Relaxed point defects in HfZrO4 (P21)

Each is one defect in a periodic cell, named by the atoms that it adds and removes. Nearby atoms may have rearranged, and its site needn't be the most stable one. Unless it was free, the lattice is the bulk crystal's, which may come from another functional.

N in place of one O atom (Hf16NO63Zr16, charge +3), loosely relaxed in r2SCAN:
96
Lattice="0.0065 0 -10.5327 10.1056 0 -5.2549 0.0032 -10.1563 -5.2664" pbc="T T T"
Zr 8.589 -8.806 -18.308
O 9.778 -7.159 -17.632
O 7.375 -7.628 -16.996
O 9.937 -9.784 -16.542
O 4.764 -9.642 -16.5
O 9.818 -4.575 -16.519
Hf 8.766 -6.327 -15.971
Hf 1.428 -8.853 -15.66
Hf 6.455 -8.947 -15.612
Hf 6.456 -3.824 -15.628
O 5.253 -7.283 -14.929
O 7.815 -5.085 -14.589
O 2.666 -7.574 -14.402
O 7.788 -7.633 -14.411
O 7.792 -2.539 -14.395
O 5.518 -9.674 -13.888
O 5.449 -4.549 -13.896
O 0.455 -9.553 -13.482
Zr 1.324 -6.351 -13.311
Zr 6.503 -6.319 -13.323
Zr 6.426 -1.308 -13.308
Zr 3.983 -8.612 -13.189
Zr 8.78 -8.897 -12.959
Zr 3.736 -3.821 -13.005
Zr 8.79 -3.823 -12.99
O 4.71 -1.988 -12.451
O 9.745 -7.056 -12.43
O 4.797 -6.957 -12.395
O 9.726 -2.031 -12.427
N 0.982 -9.869 -12.152
O 2.356 -5.096 -11.934
O 7.427 -5.083 -11.918
O 7.448 -0.006 -11.914
O 2.337 -2.529 -11.755
O 2.479 -7.657 -11.727
O 7.395 -7.63 -11.71
O 7.37 -2.569 -11.739
O 4.604 -9.632 -11.356
O 9.833 -4.591 -11.231
O 4.723 -4.527 -11.223
O 9.816 -9.631 -11.113
Hf 3.723 -6.316 -10.664
Hf 8.767 -6.347 -10.681
Hf 8.726 -1.394 -10.67
Hf 3.726 -1.276 -10.708
Hf 6.344 -8.902 -10.396
Hf 1.404 -3.843 -10.416
Hf 6.402 -3.826 -10.369
Hf 1.38 -8.68 -10.281
O 0.328 -2.021 -9.861
O 5.329 -7.149 -9.788
O 0.346 -6.983 -9.793
O 5.407 -2.009 -9.825
O 2.653 -10.139 -9.516
O 7.777 -10.137 -9.319
O 2.734 -5.086 -9.318
O 7.775 -5.095 -9.322
O 2.677 -0.013 -9.259
O 7.868 -0.026 -9.347
O 2.778 -2.583 -9.184
O 2.694 -7.582 -9.052
O 7.675 -7.612 -9.123
O 7.775 -2.579 -9.142
O 5.37 -9.677 -8.679
O 0.376 -9.54 -8.593
O 5.416 -4.53 -8.621
O 0.428 -4.426 -8.599
Zr 1.316 -1.474 -8.165
Zr 6.359 -6.308 -8.054
Zr 6.432 -1.329 -8.06
Zr 1.341 -6.273 -7.997
Zr 3.754 -8.87 -7.73
Zr 3.75 -3.795 -7.732
Zr 8.796 -3.817 -7.735
O 4.743 -2.019 -7.151
O 9.741 -1.951 -7.194
O 4.708 -7.08 -7.13
O 2.385 -10.125 -6.701
O 7.432 -5.093 -6.663
O 2.384 -5.004 -6.646
O 7.392 -0.012 -6.649
O 7.407 -2.563 -6.472
O 2.361 -2.394 -6.475
O 2.336 -7.576 -6.42
O 4.794 -4.597 -5.973
Hf 3.724 -6.316 -5.408
Hf 3.817 -1.301 -5.38
Hf 8.74 -1.276 -5.441
Hf 1.377 -3.778 -5.089
O 0.254 -7.199 -4.489
O 0.312 -2.055 -4.543
O 5.425 -2.046 -4.545
O 2.732 -5.063 -4.055
O 2.745 -2.517 -3.868
O 0.373 -4.563 -3.37
Zr 1.344 -1.244 -2.832

N in place of one O atom (Hf16NO63Zr16, charge +2, atomic moments summing to 0.8 μB), loosely relaxed in r2SCAN:
96
Lattice="0.0065 0 -10.5327 10.1056 0 -5.2549 0.0032 -10.1563 -5.2664" pbc="T T T"
Zr 8.79 -8.913 -18.272
O 9.782 -7.139 -17.643
O 7.381 -7.622 -16.98
O 4.775 -9.69 -16.499
O 9.944 -9.731 -16.546
O 9.795 -4.573 -16.505
Hf 8.734 -6.331 -15.971
Hf 1.263 -8.841 -15.658
Hf 6.451 -8.933 -15.632
Hf 6.418 -3.808 -15.625
O 5.219 -7.28 -14.896
O 2.727 -5.08 -14.566
O 7.786 -5.08 -14.576
N 2.855 -10.095 -14.441
O 2.632 -7.599 -14.386
O 7.758 -7.608 -14.415
O 7.77 -2.547 -14.374
O 0.352 -9.684 -13.932
O 5.443 -4.524 -13.876
O 5.587 -9.625 -13.848
Zr 1.325 -6.363 -13.302
Zr 6.476 -6.3 -13.32
Zr 6.43 -1.294 -13.298
Zr 4.051 -8.554 -13.149
Zr 8.722 -8.89 -12.976
Zr 3.709 -3.869 -12.989
Zr 8.745 -3.837 -12.962
O 4.701 -2.024 -12.454
O 9.699 -7.039 -12.426
O 4.745 -6.827 -12.358
O 9.675 -2.034 -12.421
O 2.331 -5.148 -11.896
O 7.382 -5.077 -11.888
O 7.457 -0.001 -11.923
O 2.316 -2.571 -11.773
O 2.426 -7.761 -11.696
O 7.346 -7.626 -11.715
O 7.357 -2.548 -11.705
O 4.693 -9.596 -11.286
O 9.742 -9.617 -11.224
O 9.8 -4.576 -11.209
O 4.669 -4.479 -11.163
Hf 3.752 -1.341 -10.787
Hf 8.72 -6.349 -10.666
Hf 8.761 -1.304 -10.668
Hf 3.677 -6.352 -10.612
Hf 1.37 -3.844 -10.387
Hf 6.374 -8.904 -10.335
Hf 1.251 -8.731 -10.263
Hf 6.379 -3.813 -10.332
O 0.302 -2.055 -9.889
O 5.336 -7.133 -9.754
O 0.312 -6.988 -9.772
O 5.38 -2.008 -9.795
O 2.61 -10.147 -9.537
O 2.71 -5.07 -9.291
O 7.756 -5.094 -9.298
O 7.851 -0.009 -9.332
O 2.716 -2.525 -9.17
O 7.737 -7.638 -9.097
O 7.765 -2.557 -9.121
O 2.673 -7.579 -9.03
O 5.341 -9.672 -8.634
O 0.36 -9.544 -8.555
O 5.402 -4.54 -8.578
O 0.388 -4.43 -8.579
Zr 1.175 -1.418 -8.15
Zr 6.395 -6.359 -8.033
Zr 1.314 -6.278 -7.977
Zr 6.426 -1.312 -8.044
O 2.763 -0.073 -7.82
Zr 3.724 -8.858 -7.707
Zr 3.726 -3.769 -7.73
Zr 8.784 -3.81 -7.728
O 9.732 -1.953 -7.195
O 4.712 -7.107 -7.09
O 4.752 -2.036 -7.131
O 2.369 -10.145 -6.645
O 7.41 -5.084 -6.647
O 2.361 -4.996 -6.632
O 7.381 -0.018 -6.636
O 7.404 -2.557 -6.452
O 2.309 -2.376 -6.453
O 2.3 -7.566 -6.422
O 4.753 -4.595 -5.943
Hf 3.684 -6.332 -5.407
Hf 3.811 -1.263 -5.409
Hf 8.718 -1.271 -5.438
Hf 1.368 -3.774 -5.081
O 0.254 -7.133 -4.524
O 0.307 -2.048 -4.531
O 5.405 -2.023 -4.54
O 7.744 -0.013 -4.042
O 2.746 -2.529 -3.856
O 0.374 -4.545 -3.345
Zr 1.337 -1.261 -2.827
